Relaxed structures: amorphous SiO2/HfO2 with an oxide layer of 75% Nb and 25% Sm

Each slab has the added oxide between SiO2 below and HfO2 above. Learned potentials melted, quenched and relaxed it. DFT then relaxed only its middle, for up to 12 steps.

A slab (Hf24Nb6O114Si24Sm2), relaxed in r2SCAN:
170
Lattice="10.5 0 0 0 10.5 0 0 0 30" pbc="T T F"
O 7.008 1.477 5.434
O 7.602 4.289 5.467
O 7.91 9.407 5.519
O 3.692 1.853 5.634
O 3.615 4.779 5.735
O 8.846 6.849 5.692
O 2.352 7.379 5.81
O 5.194 10.15 5.838
O 0.074 8.82 6.042
O 2.514 9.981 6.136
Si 6.789 10.482 6.078
Si 7.038 2.917 6.204
Si 9.007 8.393 6.245
Si 7.943 5.652 6.339
Si 3.836 0.393 6.388
Si 3.943 3.288 6.389
Si 1.629 8.667 6.53
Si 2.973 6.073 6.557
O 5.534 3.272 6.744
O 6.534 6.389 6.652
O 1.665 5.462 7.308
O 8.116 2.613 7.37
O 2.869 3.189 7.618
O 4.109 6.675 7.563
O 8.678 5.124 7.703
O 6.96 10.434 7.699
O 8.649 8.45 7.843
O 0.127 3.354 7.922
O 3.984 0.674 7.994
Si 5.672 6.67 7.983
Si 1.584 4.051 8.086
Si 9.042 3.619 8.218
O 1.655 8.47 8.157
Si 7.398 9.168 8.619
O 6.181 8.06 8.678
O 5.913 5.393 8.951
Si 3.872 0.305 9.602
O 1.774 4.484 9.652
Si 1.833 8.583 9.718
O 8.978 3.288 9.763
O 3.263 9.314 9.916
O 7.73 9.801 10.044
O 5.318 0.308 10.314
O 2.86 1.353 10.343
O 1.658 7.089 10.282
O 0.65 9.471 10.397
Si 5.865 5.072 10.552
Si 1.575 5.583 10.805
Si 6.783 0.251 10.993
O 7.282 1.791 11.08
Si 8.126 3.146 11.114
O 4.7 4.037 11.113
O 7.254 4.505 11.109
O 5.297 6.279 11.537
O 0.206 5.23 11.648
Si 2.429 1.657 11.89
O 1.235 2.77 11.924
O 2.679 5.507 11.976
Si 0.454 9.783 11.961
Si 4.224 5.2 12.197
O 9.531 10.398 12.331
O 9.155 3.193 12.355
O 6.917 10.067 12.44
O 1.683 0.269 12.486
Si 0.143 3.801 12.504
O 3.634 1.989 12.837
O 0.913 8.525 12.901
Si 8.309 9.659 13.22
O 8.681 8.117 13.3
O 4.357 4.956 13.805
O 0.386 4.281 14.022
O 3.679 8.714 14.038
Sm 10.285 6.83 14.133
Nb 2.124 9.335 14.334
O 8.262 10.402 14.658
Sm 4.455 2.289 14.815
O 6.55 3.36 14.795
O 2.159 6.368 14.808
Si 3.284 5.257 15.026
O 2.312 0.583 15.149
O 5.622 0.436 15.215
O 2.625 3.786 15.333
O 1.01 8.373 15.616
O 8.91 6.678 15.835
O 9.293 3.878 15.927
Nb 0.659 3.784 15.995
Nb 7.105 0.198 16.201
Nb 7.4 3.595 16.345
O 3.949 5.795 16.413
O 7.925 1.776 16.781
O 7.711 8.963 16.806
O 0.806 2.134 16.9
O 0.873 5.383 16.939
Hf 2.287 7.177 16.902
O 3.077 9.142 16.875
O 3.704 1.779 17.005
O 6.917 5.431 16.978
Nb 2.454 0.441 17.084
Nb 7.855 7.173 17.236
O 5.852 3.299 17.502
O 5.95 0.173 17.915
O 6.03 7.41 18.126
Hf 5.17 5.408 18.291
O 1.125 0.116 18.509
O 3.631 7.068 18.601
O 9.11 7.226 18.642
O 1.094 7.373 18.583
O 9.009 3.711 18.657
O 9.145 0.228 18.788
Hf 4.937 1.995 18.844
O 3.851 3.832 18.837
O 3.658 0.226 18.857
Hf 5.093 9.034 18.933
Hf 10.362 2.032 19.024
O 1.013 3.761 18.969
Hf 10.379 5.445 19.143
Hf 10.258 9.001 19.223
O 6.394 4.945 19.726
O 6.648 1.994 19.964
O 6.438 9.413 20.216
Hf 7.816 3.784 20.345
Hf 2.416 0.201 20.446
Hf 7.817 0.273 20.366
O 1.299 1.86 20.44
Hf 2.551 3.838 20.361
Hf 2.557 7.21 20.359
O 1.298 5.619 20.53
O 1.291 8.996 20.545
O 3.868 2.012 20.715
O 9.149 2.025 20.747
O 9.198 5.27 20.737
O 3.858 8.926 20.679
O 3.778 5.549 20.814
O 9.175 9.187 20.806
O 2.725 3.761 22.45
O 7.975 0.25 22.456
O 2.725 0.267 22.457
O 7.975 3.75 22.451
O 2.725 7.269 22.453
O 7.975 7.253 22.454
O 5.254 0.258 22.649
O 5.254 3.758 22.646
O 5.254 7.261 22.648
O 0.004 0.26 22.652
O 0.004 3.757 22.652
O 0.002 7.263 22.653
Hf 4.139 2.008 22.935
Hf 9.39 2.007 22.938
Hf 4.142 5.51 22.931
Hf 9.392 5.507 22.937
Hf 4.138 9.01 22.939
Hf 9.388 9.01 22.941
Hf 1.475 0.263 24.043
Hf 6.724 0.253 24.04
Hf 1.48 3.76 24.038
Hf 6.727 3.753 24.036
Hf 1.477 7.263 24.04
Hf 6.725 7.253 24.039
O 2.772 2.016 24.412
O 8.019 2.001 24.409
O 2.775 5.513 24.404
O 8.024 5.497 24.409
O 2.77 9.014 24.413
O 8.019 8.998 24.415
O 0.329 2.012 24.468
O 5.578 2.006 24.463
O 0.334 5.512 24.463
O 5.582 5.506 24.46
O 0.327 9.015 24.469
O 5.577 9.006 24.467

A slab (Hf24Nb6O114Si24Sm2), relaxed in r2SCAN:
170
Lattice="10.5 0 0 0 10.5 0 0 0 30" pbc="T T F"
O 0.666 5.363 5.35
O 9.705 2.914 5.432
O 2.442 7.147 5.719
O 4.953 0.424 5.79
O 10.183 0.298 5.859
O 7.594 1.298 5.87
O 0.193 8.203 5.956
O 2.316 9.972 5.956
Si 9.18 1.547 6.208
Si 10.303 4.247 6.165
O 4.221 5.457 6.198
Si 0.956 6.766 6.173
O 5.508 2.968 6.325
O 4.506 8.368 6.418
Si 0.749 9.684 6.422
Si 6.073 1.426 6.472
O 6.653 5.391 6.463
Si 3.874 9.891 6.493
O 9.153 5.271 6.624
Si 3.725 6.947 6.655
Si 5.353 4.503 6.843
O 0.578 3.699 7.487
Si 7.882 5.614 7.469
O 9.308 1.839 7.807
O 0.909 6.389 7.772
O 6.154 0.969 8.038
O 7.91 7.113 8.119
O 0.769 9.697 8.055
O 3.804 10.355 8.057
O 3.369 6.848 8.252
O 5.13 4.514 8.464
Si 10.492 2.656 8.582
O 7.689 4.542 8.69
Si 4.909 0.551 9.007
O 1.204 1.643 8.96
Si 2.011 6.292 8.958
Si 0.91 0.101 9.416
Si 6.31 4.679 9.553
O 4.324 1.899 9.698
O 2.264 4.84 9.682
Si 7.734 7.077 9.739
O 9.875 3.372 9.884
O 6.403 6.197 10.129
O 1.496 7.256 10.156
O 5.5 10.161 10.217
O 10.031 0.106 10.263
O 9.054 6.345 10.368
O 7.64 8.468 10.516
O 2.062 10.235 10.516
O 6.134 3.6 10.719
Si 4.874 2.61 11.046
O 7.817 0.665 11.26
Si 2.448 4.463 11.271
Si 6.308 0.202 11.535
Si 10.076 3.395 11.467
O 3.686 3.517 11.63
Si 9.425 0.389 11.773
O 1.112 3.711 11.798
Si 1.587 7.087 11.769
Si 9.216 6.176 11.966
O 5.453 1.491 12.063
O 2.613 5.865 12.072
Si 1.885 10.048 12.134
O 9.551 2.086 12.231
O 9.124 4.547 12.222
Si 7.757 8.565 12.151
O 0.16 6.67 12.415
O 2.018 8.459 12.418
O 6.422 9.413 12.587
O 9.054 9.425 12.555
O 0.501 0.225 12.671
O 8.027 7.032 12.697
O 3.045 0.151 13.077
O 8.064 1.002 14.128
Sm 8.614 3.274 14.31
O 5.092 0.479 14.758
O 10.197 4.796 14.98
Nb 3.312 10.333 14.968
O 6.728 4.067 15.11
Sm 0.055 0.216 15.25
O 1.792 9.156 15.151
Nb 6.867 0.241 15.303
O 2.28 1.29 15.629
O 4.11 8.406 15.636
O 6.703 8.859 15.686
O 9.786 7.566 15.915
O 9.698 2.245 16.048
Nb 0.034 5.901 16.366
O 8.596 10.336 16.456
O 6.691 1.546 16.631
O 4.368 2.959 16.666
Nb 5.884 4.027 16.75
O 4.808 5.686 16.654
O 1.822 6.326 16.895
Nb 5.306 7.652 16.908
Hf 8.33 8.373 16.994
O 7.043 6.855 17.129
Hf 2.263 8.552 17.15
O 3.429 10.211 17.168
O 0.645 9.923 17.293
Hf 8.498 1.853 17.54
Hf 3.119 1.671 17.647
O 7.358 3.633 17.849
O 9.669 5.353 17.868
O 3.867 7.458 18.133
Hf 3.337 5.261 18.285
O 5.974 9.125 18.282
O 2.252 3.503 18.47
O 9.209 8.498 18.737
O 5.011 4.319 18.897
O 8.885 0.498 19.038
O 1.819 1.083 19.123
O 4.637 1.372 19.111
O 9.317 2.902 19.099
O 1.615 8.499 19.105
Hf 0.271 10.176 19.313
Hf 8.952 4.847 19.743
Nb 5.566 10.089 19.862
O 2.594 5.9 19.961
O 7.614 6.275 19.976
Hf 5.378 2.917 20.314
Hf 1.576 2.693 20.408
O 10.157 6.404 20.436
O 6.684 1.213 20.461
Hf 8.562 7.857 20.496
Hf 1.402 7.264 20.616
Hf 8.684 1.823 20.676
O 4.1 9.498 20.704
O 7.351 3.675 20.844
O 0.104 1.188 20.867
O 7.024 9.177 20.902
O 3.497 3.339 20.973
O 0.048 3.915 20.962
O 10.476 8.97 20.994
O 1.812 2.615 22.604
O 5.315 2.612 22.599
O 8.814 2.616 22.599
O 1.821 7.865 22.586
O 5.315 7.864 22.597
O 8.814 7.866 22.59
O 1.821 5.14 22.788
O 5.318 5.14 22.789
O 8.818 5.143 22.787
O 1.819 10.395 22.783
O 5.32 10.391 22.796
O 8.817 10.393 22.79
Hf 0.067 4.028 23.084
Hf 3.569 4.024 23.083
Hf 7.068 4.026 23.078
Hf 0.068 9.281 23.069
Hf 3.567 9.277 23.075
Hf 7.068 9.278 23.08
Hf 1.817 1.36 24.184
Hf 5.319 1.363 24.185
Hf 8.818 1.365 24.183
Hf 1.821 6.617 24.172
Hf 5.319 6.611 24.18
Hf 8.819 6.616 24.175
O 0.069 7.911 24.54
O 3.562 7.909 24.55
O 0.07 0.216 24.6
O 3.564 0.214 24.604
O 7.071 0.215 24.611
O 0.061 2.66 24.561
O 3.567 2.657 24.559
O 7.066 2.657 24.554
O 0.07 5.471 24.602
O 3.57 5.466 24.605
O 7.069 5.465 24.603
O 7.071 7.906 24.552

A slab (Hf24Nb6O114Si24Sm2), relaxed in r2SCAN:
170
Lattice="10.5 0 0 0 10.5 0 0 0 30" pbc="T T F"
O 6.724 8.22 5.234
O 9.567 7.525 5.255
O 1.742 6.793 5.711
O 4.538 7.1 5.755
Si 8.147 7.855 6.023
Si 0.199 6.823 6.233
Si 5.357 8.448 6.172
O 7.968 3.675 6.404
O 10.166 5.298 6.483
Si 3.17 6.574 6.483
O 4.016 9.436 6.514
O 6.979 1.038 6.696
O 5.403 3.307 6.684
O 3.407 5.007 6.735
O 8.493 9.266 6.805
O 7.877 6.436 6.868
Si 6.842 2.643 7.032
Si 8.683 5.002 7.089
O 6.141 8.973 7.529
Si 7.304 10.127 7.517
O 0.11 7.643 7.635
Si 4.506 4.257 7.65
O 3.148 7.397 7.888
Si 3.329 9.028 7.962
O 1.824 9.548 8.212
O 6.963 2.756 8.641
O 5.345 5.358 8.564
O 3.683 3.305 8.661
O 8.854 4.557 8.662
Si 0.592 8.653 8.799
O 7.638 0.006 9.043
O 9.391 1.949 9.289
O 4.172 9.455 9.278
O 10.077 9.801 9.282
Si 8.372 3.178 9.357
Si 9.04 0.401 9.76
O 2.79 1.237 9.803
Si 3.01 2.837 10.101
Si 5.599 5.459 10.146
O 0.908 7.869 10.177
Si 3.95 0.191 10.335
O 7.076 6.074 10.43
O 1.964 4 10.605
O 9.669 6.003 10.633
O 5.308 1.025 10.692
O 4.419 6.393 10.762
O 8.3 3.685 10.891
O 5.676 3.999 10.864
Si 8.332 5.305 11.102
O 8.956 0.346 11.343
Si 0.183 7.021 11.345
O 3.675 2.67 11.616
O 3.453 10.022 11.725
Nb 5.507 2.462 12.047
O 1.309 6.144 12.034
Si 1.932 4.645 12.154
Si 4.191 6.442 12.374
O 9.764 7.779 12.427
O 6.991 1.407 12.654
O 8.211 5.359 12.747
Si 8.412 0.62 12.844
O 3.405 5.09 12.804
O 5.706 6.464 12.956
O 3.484 7.761 12.963
Si 3.757 9.335 13.128
O 1.088 3.793 13.188
O 6.064 3.93 13.54
Si 6.766 5.385 13.477
O 8.283 9.648 13.562
O 9.368 1.588 13.665
O 4.651 1.837 13.82
Si 9.387 8.494 13.845
O 5.198 9.696 13.834
O 0.295 9.251 14.178
O 2.894 10.051 14.325
Sm 9.875 3.481 14.457
O 7.006 5.73 15.019
Nb 4.768 0.594 15.106
O 8.985 7.488 15.084
Nb 1.442 9.388 15.649
Sm 5.14 4.42 15.773
O 1.506 7.558 15.987
O 6.487 0.061 16.141
O 3.201 1.245 16.101
O 4.146 6.47 16.066
O 5.675 2.288 16.249
O 0.714 2.696 16.306
O 8.335 2.438 16.373
O 9.444 4.953 16.509
Nb 8.059 6.455 16.527
Si 7.042 1.541 16.753
O 0.258 10.067 16.834
O 3.13 9.299 16.852
O 3.106 4.073 16.963
O 7.001 7.901 17.027
Nb 3.044 7.31 17.167
Nb 2.363 2.393 17.259
O 6.775 4.972 17.258
Hf 9.793 3.296 17.696
O 7.176 1.097 18.325
Hf 6.586 9.448 18.321
O 9.624 1.455 18.537
O 2.172 6.211 18.526
O 4.442 8.049 18.469
O 8.398 6.407 18.637
O 1.79 0.819 18.66
O 3.85 2.526 18.672
O 1.457 8.645 18.76
O 4.962 0.116 18.933
O 1.22 3.404 18.878
O 8.537 9.293 18.863
Hf 10.387 10.062 18.911
O 4.96 5.41 19.13
Hf 3.195 9.73 19.111
Hf 7.014 4.85 19.23
Hf 3.176 4.507 19.266
O 8.729 3.679 19.382
O 6.529 8.357 20.035
Hf 8.243 1.798 20.111
O 6.424 3.103 20.092
Hf 4.949 1.751 20.287
Hf 4.878 7.143 20.328
Hf 1.373 7.268 20.343
Hf 8.572 7.55 20.32
Hf 1.618 1.998 20.402
O 10.278 8.652 20.528
O 3.23 8.427 20.646
O 3.131 0.624 20.784
O 6.698 0.672 20.839
O 10.243 0.891 20.763
O 3.075 5.903 20.83
O 6.792 6.027 20.837
O 10.206 6.133 20.761
O 3.135 3.248 20.857
O 1.428 1.885 22.459
O 4.939 1.887 22.456
O 8.433 1.892 22.456
O 1.436 7.135 22.451
O 4.931 7.137 22.453
O 8.431 7.14 22.451
O 1.433 4.606 22.647
O 4.932 4.608 22.643
O 1.431 9.858 22.648
O 8.431 9.863 22.647
O 8.432 4.613 22.651
O 4.932 9.859 22.653
Hf 3.181 0.472 22.939
Hf 6.682 0.478 22.941
Hf 10.181 0.478 22.94
Hf 3.183 5.724 22.934
Hf 6.681 5.726 22.934
Hf 10.184 5.724 22.934
Hf 1.431 3.139 24.042
Hf 4.933 3.14 24.038
Hf 8.432 3.14 24.043
Hf 1.431 8.385 24.037
Hf 4.931 8.387 24.04
Hf 8.431 8.39 24.036
O 3.184 1.843 24.408
O 6.686 1.845 24.416
O 10.179 1.844 24.417
O 3.182 7.091 24.409
O 6.681 7.094 24.408
O 10.184 7.094 24.405
O 3.183 4.285 24.464
O 6.68 4.288 24.463
O 10.183 4.287 24.465
O 3.179 9.534 24.467
O 6.682 9.536 24.466
O 10.18 9.535 24.464

A slab (Hf24Nb6O114Si24Sm2), relaxed in r2SCAN:
170
Lattice="10.5 0 0 0 10.5 0 0 0 30" pbc="T T F"
O 8.241 4.316 5.324
O 0.232 5.026 5.443
O 5.349 4.508 5.456
O 10.277 2.437 5.845
O 2.716 5.594 5.857
O 0.695 7.567 5.913
Si 9.689 3.949 6.029
Si 6.854 4.629 6.138
O 0.072 10.287 6.092
O 8.18 1.117 6.286
Si 1.188 6.043 6.261
O 2.595 9.152 6.272
Si 3.985 4.705 6.382
O 5.634 1.477 6.505
Si 9.772 1.103 6.644
O 3.477 3.138 6.62
O 6.851 6.189 6.648
Si 0.996 9.025 6.58
O 5.046 8.304 7.085
Si 7.044 1.832 7.2
Si 4.295 1.884 7.318
O 6.988 3.467 7.29
Si 3.743 9.258 7.422
O 3.729 0.395 7.635
O 4.532 5.652 7.632
Si 5.669 6.847 7.588
O 9.613 4.097 7.657
O 0.929 5.877 7.872
O 0.747 9.041 8.191
O 9.845 1.242 8.295
O 7.288 1.22 8.696
O 4.702 2.615 8.702
Si 10.188 5.199 8.695
O 3.22 8.6 8.815
O 8.946 6.193 8.979
O 6.398 7.083 9.013
Si 8.689 1.613 9.409
Si 1.756 8.878 9.426
O 8.329 3.149 9.853
Si 7.709 6.659 9.929
O 0.402 4.516 9.978
Si 4.263 2.97 10.234
O 1.283 7.6 10.269
O 3.077 4.093 10.376
O 1.927 10.184 10.39
O 8.972 0.826 10.805
O 5.699 3.33 10.899
O 7.358 5.316 10.92
O 3.618 1.684 11.014
Si 7.283 3.691 10.996
O 8.087 7.719 11.027
Si 1.578 4.311 11.086
Si 2.981 0.292 11.464
Si 1.805 7.253 11.751
O 3.406 7.429 11.891
O 4.223 9.858 11.865
O 1.566 5.689 12.007
O 1.279 3.107 12.086
O 7.907 2.971 12.336
Nb 8.609 1.195 12.632
O 1.02 8.376 12.683
Si 4.378 8.468 12.679
O 2.103 0.377 12.883
O 7.257 0.244 13.001
Sm 7.566 6.787 13.002
O 5.829 8.086 13.043
O 9.633 5.601 13.498
Si 0.986 9.793 13.485
O 10.145 0.254 13.575
O 6.138 5.248 13.743
Sm 2.138 2.729 14.069
O 3.52 8.562 14.143
O 4.017 3.703 14.46
Si 5.123 4.787 14.84
O 1.174 9.352 15.039
O 0.721 4.087 15.129
Nb 10.192 5.565 15.146
O 8.453 7.354 15.147
O 7.601 2.131 15.255
O 4.212 6.129 15.462
O 5.617 0.089 15.614
O 1.333 6.731 15.555
Nb 3.026 7.53 15.588
O 2.36 0.983 15.683
O 8.232 10.067 15.794
Si 7.059 0.74 15.988
O 6.03 4.308 16.187
O 8.841 4.652 16.327
Si 8.139 8.424 16.284
Hf 0.014 10.287 16.395
Nb 3.859 0.381 16.503
Nb 7.526 3.378 16.806
O 9.978 1.565 16.901
O 4.555 1.962 16.994
O 3.755 8.702 16.962
O 9.611 8.539 17.062
O 6.807 8.335 17.167
O 7.069 1.455 17.479
O 0.811 10.152 18.266
O 3.384 0.329 18.44
Hf 5.302 8.22 18.525
O 8.786 3.374 18.602
O 6.255 3.52 18.657
O 6.271 6.351 18.685
O 3.832 6.545 18.721
O 0.969 6.758 18.714
O 0.844 3.336 18.774
O 8.981 6.686 18.841
Hf 10.148 1.579 18.918
O 5.77 10.2 18.905
Hf 5.04 1.642 18.974
O 3.764 3.467 18.962
O 8.893 10.278 18.999
Hf 10.324 5.072 19.148
Hf 10.135 8.463 19.089
Nb 4.996 5.012 19.307
Hf 2.394 6.874 20.208
Hf 2.433 10.268 20.153
O 1.211 1.401 20.302
Hf 2.26 3.215 20.274
Hf 7.628 3.254 20.308
Hf 7.613 6.683 20.288
O 6.463 8.335 20.268
Hf 7.395 10.196 20.266
O 6.493 1.576 20.444
O 1.202 8.629 20.408
O 3.732 8.57 20.476
O 1.264 5.061 20.561
O 3.751 1.511 20.698
O 9.04 1.748 20.698
O 6.366 4.963 20.716
O 9.006 4.956 20.729
O 3.767 5.15 20.791
O 8.93 8.437 20.755
O 2.592 3.293 22.381
O 7.841 3.287 22.382
O 2.591 6.788 22.381
O 7.84 6.79 22.381
O 2.59 10.287 22.38
O 7.84 10.289 22.382
O 5.12 3.288 22.579
O 10.371 3.288 22.577
O 5.119 6.79 22.576
O 10.369 6.784 22.578
O 5.12 10.289 22.578
O 10.367 10.287 22.578
Hf 4.008 1.538 22.862
Hf 9.256 1.538 22.864
Hf 4.006 5.039 22.864
Hf 9.256 5.036 22.864
Hf 4.006 8.539 22.863
Hf 9.255 8.535 22.863
Hf 1.344 3.287 23.967
Hf 6.593 3.288 23.968
Hf 1.343 6.785 23.967
Hf 6.592 6.788 23.966
Hf 1.342 10.286 23.965
Hf 6.594 10.288 23.968
O 2.64 1.539 24.333
O 7.89 1.541 24.339
O 2.639 5.041 24.34
O 7.887 5.039 24.336
O 2.64 8.538 24.338
O 7.891 8.538 24.34
O 0.198 1.538 24.39
O 5.448 1.538 24.393
O 0.197 5.036 24.394
O 5.446 5.04 24.391
O 0.199 8.536 24.388
O 5.449 8.54 24.39

A slab (Hf24Nb6O114Si24Sm2), relaxed in r2SCAN:
170
Lattice="10.5 0 0 0 10.5 0 0 0 30" pbc="T T F"
O 6.974 1.133 5.288
O 1.548 0.157 5.512
O 4.211 0.313 5.469
O 9.504 0.503 5.478
O 8.792 3.213 5.478
Si 8.408 1.641 5.877
O 10.424 8.464 6.006
Si 5.689 0.572 6.139
O 9.564 5.928 6.126
Si 2.854 0.858 6.184
Si 0.152 10.073 6.172
O 3.076 2.492 6.259
Si 8.686 4.574 6.423
O 7.142 5.053 6.405
O 6.045 9.573 6.633
Si 9.586 7.378 6.903
O 4.683 4.481 7.022
O 8.088 7.968 7.002
O 5.433 1.809 7.175
Si 4.251 2.934 7.321
O 8.391 1.663 7.512
Si 5.97 5.375 7.468
O 5.741 6.997 7.548
Si 6.633 8.383 7.546
O 2.651 0.529 7.795
O 0.504 2.255 7.85
O 0.215 10.229 7.807
O 9.149 4.119 7.917
Si 9.465 2.589 8.313
Si 1.196 0.878 8.428
O 10.138 7.206 8.437
O 3.826 2.789 8.861
O 6.43 4.784 8.904
O 6.766 9.087 8.988
O 9.683 2.593 9.944
O 1.184 0.964 10.042
Si 9.947 7.662 9.996
O 9.106 9.06 10.151
Si 3.428 3.084 10.397
Si 6.11 4.301 10.409
Si 7.502 9.256 10.383
O 6.846 2.855 10.489
O 1.837 3.451 10.475
Si 0.627 2.364 10.721
O 9.045 6.492 10.693
O 7.006 0.202 10.829
O 4.525 4.218 10.804
O 0.803 7.831 10.894
O 3.591 1.809 11.401
O 6.746 5.374 11.423
O 7.023 8.052 11.365
Si 7.05 1.638 11.537
Si 7.738 6.612 11.641
O 8.434 1.574 12.301
O 0.37 2.304 12.318
Si 1.236 7.772 12.465
O 4.611 10.093 12.537
O 5.878 1.848 12.62
Si 4.404 1.205 12.657
O 2.548 8.666 12.802
O 1.684 6.282 12.888
Si 9.509 2.32 13.214
O 8.116 6.633 13.209
O 8.944 3.841 13.446
O 10.452 8.254 13.4
Si 3.999 8.927 13.474
O 5.109 7.687 13.592
O 3.813 1.455 14.149
O 7.972 9.142 14.394
Si 1.739 5.85 14.466
O 9.588 1.525 14.604
Si 9.42 8.39 14.633
O 0.153 5.522 14.729
Nb 6.683 7.426 14.667
O 2.632 4.6 14.8
Nb 8.831 5.175 14.788
O 6.804 5.669 15.111
O 3.946 9.389 15.05
O 6.551 0.892 15.297
O 2.148 7.193 15.356
O 8.856 7.135 15.523
Nb 4.776 0.89 15.746
Hf 8.43 0.453 15.829
O 10.071 9.372 15.796
O 5.839 8.097 16.215
O 8.903 4.157 16.302
Nb 3.608 7.809 16.618
O 1.044 2.333 16.833
O 4.499 2.353 16.791
O 4.103 6.072 16.836
O 2.215 9.492 16.84
Sm 2.904 3.946 16.854
O 8.703 1.774 17.316
O 0.864 4.803 17.412
Nb 0.707 8.716 17.351
O 4.863 10.455 17.408
Nb 10.169 3.21 17.524
O 7.887 9.937 17.546
O 1.902 7.326 17.98
Hf 6.243 8.983 18.151
O 4.247 8.174 18.404
O 0.334 9.97 18.605
O 6.928 7.333 18.878
O 9.994 7.331 18.979
O 6.466 2.258 19.118
O 9.71 4.621 19.131
O 2.924 4.943 19.113
Hf 8.065 0.911 19.222
Hf 4.742 1.173 19.221
O 2.9 2.262 19.158
Hf 1.045 5.812 19.199
O 10.214 2.093 19.256
O 6.739 4.829 19.268
Sm 4.907 6.087 19.282
O 6.247 10.305 19.642
Hf 8.275 6.056 19.68
Hf 1.463 0.795 19.774
O 3.305 10.296 19.829
O 8.898 10.055 20.345
Hf 6.527 3.487 20.791
Hf 2.998 3.575 20.782
Hf 10.029 8.587 20.751
Hf 9.903 3.408 20.872
O 1.133 4.564 20.855
O 1.411 7.258 20.893
Hf 2.974 8.573 20.852
O 4.751 4.518 20.973
O 4.724 1.993 21.132
O 8.228 2.054 21.081
O 4.482 7.357 21.136
O 1.198 9.813 21.095
O 8.282 4.607 21.217
O 8.553 7.242 21.236
O 1.291 2.071 21.288
O 3.008 3.201 22.89
O 6.519 3.199 22.893
O 10.016 3.201 22.893
O 3.011 8.449 22.885
O 6.52 8.449 22.887
O 10.014 8.45 22.886
O 3.01 0.672 23.085
O 6.516 0.671 23.082
O 10.012 0.673 23.087
O 3.014 5.921 23.085
O 6.512 5.92 23.081
O 10.011 5.92 23.085
Hf 1.261 1.788 23.376
Hf 4.763 1.786 23.369
Hf 8.264 1.79 23.374
Hf 1.262 7.035 23.367
Hf 4.764 7.036 23.37
Hf 8.263 7.037 23.368
Hf 3.011 4.449 24.477
Hf 6.512 4.452 24.476
Hf 10.012 4.45 24.479
Hf 3.011 9.697 24.472
Hf 6.514 9.7 24.472
Hf 10.012 9.697 24.473
O 4.759 3.155 24.84
O 1.265 8.4 24.842
O 4.764 8.404 24.84
O 8.266 8.404 24.843
O 1.261 0.343 24.902
O 4.763 0.345 24.894
O 8.262 0.347 24.901
O 1.264 3.154 24.852
O 8.267 3.155 24.851
O 1.261 5.597 24.9
O 4.764 5.597 24.902
O 8.258 5.598 24.899
